Relaxed structures: Ba3Lu2O6

In Ba3Lu2O6, every O atom was replaced by S or Se. Each began in the structure of Ba3Lu2O6, and the atoms and the lattice relaxed within its symmetry.

Ba3Lu2O6 (I4/mmm), relaxed in LDA (VASP):
{"group": "I4/mmm", "cell": {"a": 4.233, "c": 20.995}, "sites": [["Ba", "2a", 0, 0, 0], ["Ba", "4e", 0, 0, 0.182], ["Lu", "4e", 0, 0, 0.3986], ["O", "4e", 0, 0, 0.3013], ["O", "8g", 0, 0.5, 0.083]]}

Ba3Lu2O6 (I4/mmm), relaxed in r2SCAN-L (VASP):
{"group": "I4/mmm", "cell": {"a": 4.304, "c": 21.406}, "sites": [["Ba", "2a", 0, 0, 0], ["Ba", "4e", 0, 0, 0.1826], ["Lu", "4e", 0, 0, 0.3986], ["O", "4e", 0, 0, 0.3017], ["O", "8g", 0, 0.5, 0.0834]]}

Ba3Lu2O6 (I4/mmm), relaxed in r2SCAN+D3(BJ)-ATM (our DFT code):
{"group": "I4/mmm", "cell": {"a": 4.286, "c": 21.372}, "sites": [["Ba", "2a", 0, 0, 0], ["Ba", "4e", 0, 0, 0.1824], ["Lu", "4e", 0, 0, 0.3984], ["O", "4e", 0, 0, 0.302], ["O", "8g", 0, 0.5, 0.0836]]}

Ba3Lu2O6 (I4/mmm), relaxed in vdW-DF2 (SIESTA):
{"group": "I4/mmm", "cell": {"a": 4.395, "c": 22.039}, "sites": [["Ba", "2a", 0, 0, 0], ["Ba", "4e", 0, 0, 0.1832], ["Lu", "4e", 0, 0, 0.3982], ["O", "4e", 0, 0, 0.3023], ["O", "8g", 0, 0.5, 0.0838]]}

Ba3Lu2S6 (I4/mmm), relaxed in LDA (VASP):
{"group": "I4/mmm", "cell": {"a": 4.974, "c": 24.378}, "sites": [["Ba", "2a", 0, 0, 0], ["Ba", "4e", 0, 0, 0.175], ["Lu", "4e", 0, 0, 0.3983], ["S", "4e", 0, 0, 0.2983], ["S", "8g", 0, 0.5, 0.0804]]}

Ba3Lu2S6 (I4/mmm), relaxed in r2SCAN-L (VASP):
{"group": "I4/mmm", "cell": {"a": 5.064, "c": 24.956}, "sites": [["Ba", "2a", 0, 0, 0], ["Ba", "4e", 0, 0, 0.176], ["Lu", "4e", 0, 0, 0.3975], ["S", "4e", 0, 0, 0.2985], ["S", "8g", 0, 0.5, 0.0811]]}

Ba3Lu2S6 (I4/mmm), relaxed in r2SCAN+D3(BJ)-ATM (our DFT code):
{"group": "I4/mmm", "cell": {"a": 5.057, "c": 24.92}, "sites": [["Ba", "2a", 0, 0, 0], ["Ba", "4e", 0, 0, 0.1759], ["Lu", "4e", 0, 0, 0.3981], ["S", "4e", 0, 0, 0.299], ["S", "8g", 0, 0.5, 0.0809]]}

Ba3Lu2S6 (I4/mmm), relaxed in vdW-DF2 (SIESTA):
{"group": "I4/mmm", "cell": {"a": 5.173, "c": 25.588}, "sites": [["Ba", "2a", 0, 0, 0], ["Ba", "4e", 0, 0, 0.1767], ["Lu", "4e", 0, 0, 0.3973], ["S", "4e", 0, 0, 0.2986], ["S", "8g", 0, 0.5, 0.0812]]}

Ba3Lu2Se6 (I4/mmm), relaxed in LDA (VASP):
{"group": "I4/mmm", "cell": {"a": 5.182, "c": 25.285}, "sites": [["Ba", "2a", 0, 0, 0], ["Ba", "4e", 0, 0, 0.1733], ["Lu", "4e", 0, 0, 0.3975], ["Se", "4e", 0, 0, 0.2967], ["Se", "8g", 0, 0.5, 0.0799]]}

Ba3Lu2Se6 (I4/mmm), relaxed in r2SCAN-L (VASP):
{"group": "I4/mmm", "cell": {"a": 5.284, "c": 25.904}, "sites": [["Ba", "2a", 0, 0, 0], ["Ba", "4e", 0, 0, 0.1743], ["Lu", "4e", 0, 0, 0.397], ["Se", "4e", 0, 0, 0.2971], ["Se", "8g", 0, 0.5, 0.0805]]}

Ba3Lu2Se6 (I4/mmm), relaxed in r2SCAN+D3(BJ)-ATM (our DFT code):
{"group": "I4/mmm", "cell": {"a": 5.268, "c": 25.848}, "sites": [["Ba", "2a", 0, 0, 0], ["Ba", "4e", 0, 0, 0.1744], ["Lu", "4e", 0, 0, 0.3974], ["Se", "4e", 0, 0, 0.2975], ["Se", "8g", 0, 0.5, 0.0803]]}

Ba3Lu2Se6 (I4/mmm), relaxed in vdW-DF2 (SIESTA):
{"group": "I4/mmm", "cell": {"a": 5.398, "c": 26.575}, "sites": [["Ba", "2a", 0, 0, 0], ["Ba", "4e", 0, 0, 0.1745], ["Lu", "4e", 0, 0, 0.396], ["Se", "4e", 0, 0, 0.2967], ["Se", "8g", 0, 0.5, 0.0807]]}
